Relaxed structures: Hf(0001) on SrHfO3(001) (orthorhombic perovskite structure)

The metal film is strained to fit the substrate, and the learned potential PET-MAD placed it. DFT then relaxed the substrate's upper half and the film's two nearest planes, with the rest of the film rigid.

The substrate's slab alone (16 Hf, 48 O and 16 Sr atoms), relaxed in r2SCAN+rVV10:
80
Lattice="0 8.1393 0 -11.5621 0 0 0 0 31.2129" pbc="T T F"
O -7.68 4.115 5.5
O -1.899 4.115 5.5
O -7.68 8.093 5.5
O -1.899 8.093 5.5
O -11.361 2.034 6.038
O -5.58 2.034 6.038
Sr -8.813 2.035 6.189
Sr -3.032 2.035 6.189
Sr -8.831 6.104 6.349
Sr -3.05 6.104 6.349
Hf -6.023 0.048 6.476
Hf -0.241 0.048 6.476
Hf -6.023 4.021 6.476
Hf -0.242 4.021 6.476
O -11.417 6.104 6.472
O -5.636 6.104 6.472
O -9.907 0.17 7.608
O -4.126 0.17 7.608
O -9.907 3.899 7.608
O -4.126 3.899 7.608
O -6.919 0.25 8.194
O -1.138 0.25 8.194
O -6.919 3.819 8.194
O -1.138 3.819 8.194
O -8.516 6.104 8.876
O -2.735 6.104 8.876
Sr -11.401 2.034 9.342
Sr -5.62 2.034 9.342
Hf -8.727 4.086 9.261
Hf -2.946 4.086 9.261
Sr -5.932 6.104 9.323
Sr -0.151 6.104 9.323
Hf -8.727 8.123 9.261
Hf -2.946 8.123 9.261
O -8.773 2.035 9.633
O -2.991 2.035 9.633
O -10.305 4.371 10.546
O -4.524 4.371 10.546
O -10.305 7.838 10.546
O -4.524 7.838 10.546
O -7.424 4.354 10.942
O -1.643 4.354 10.942
O -7.424 7.855 10.942
O -1.643 7.855 10.942
O -5.87 2.035 11.835
O -0.089 2.035 11.835
Sr -8.508 2.035 12.122
Sr -2.727 2.035 12.122
Sr -8.823 6.104 12.148
Sr -3.042 6.104 12.148
Hf -5.833 4.083 12.213
Hf -0.052 4.083 12.213
Hf -5.833 8.126 12.213
Hf -0.052 8.126 12.213
O -11.408 6.104 12.589
O -5.627 6.104 12.589
O -9.801 0.246 13.274
O -4.02 0.246 13.274
O -9.801 3.824 13.274
O -4.02 3.824 13.274
O -7.003 0.173 13.871
O -1.222 0.173 13.871
O -7.003 3.896 13.871
O -1.222 3.896 13.871
Hf -8.906 0.048 14.992
Hf -3.125 0.048 14.992
Hf -8.906 4.021 14.993
Hf -3.125 4.021 14.993
O -8.52 6.104 14.992
O -2.739 6.104 14.992
Sr -5.933 6.104 15.121
Sr -0.152 6.104 15.121
Sr -5.918 2.035 15.298
Sr -0.137 2.035 15.298
O -8.467 2.035 15.433
O -2.686 2.035 15.433
O -10.561 4.117 15.972
O -4.78 4.117 15.972
O -10.561 8.092 15.972
O -4.78 8.092 15.972

The strained film alone (44 Hf atoms), relaxed in r2SCAN+rVV10:
44
Lattice="0 8.1393 0 -11.5621 0 0 0 0 31.2129" pbc="T T F"
Hf -1.698 0.434 18.212
Hf -4.852 1.174 18.212
Hf -8.005 1.914 18.212
Hf -11.158 2.654 18.212
Hf -2.749 3.394 18.212
Hf -5.903 4.134 18.212
Hf -9.056 4.874 18.212
Hf -0.647 5.614 18.212
Hf -3.8 6.354 18.212
Hf -6.954 7.094 18.212
Hf -10.107 7.834 18.212
Hf -8.308 0.072 20.588
Hf -11.461 0.812 20.588
Hf -3.052 1.551 20.588
Hf -6.206 2.291 20.588
Hf -9.359 3.031 20.588
Hf -0.95 3.771 20.588
Hf -4.104 4.511 20.588
Hf -7.257 5.251 20.588
Hf -10.41 5.991 20.588
Hf -2.001 6.731 20.588
Hf -5.155 7.471 20.588
Hf -1.702 0.478 23.235
Hf -4.855 1.218 23.235
Hf -8.009 1.958 23.235
Hf -11.162 2.698 23.235
Hf -2.753 3.438 23.235
Hf -5.906 4.178 23.235
Hf -9.06 4.918 23.235
Hf -0.651 5.658 23.235
Hf -3.804 6.398 23.235
Hf -6.957 7.138 23.235
Hf -10.111 7.878 23.235
Hf -8.359 0.232 25.749
Hf -11.512 0.972 25.749
Hf -3.103 1.712 25.749
Hf -6.257 2.452 25.749
Hf -9.41 3.191 25.749
Hf -1.001 3.931 25.749
Hf -4.154 4.671 25.749
Hf -7.308 5.411 25.749
Hf -10.461 6.151 25.749
Hf -2.052 6.891 25.749
Hf -5.206 7.631 25.749
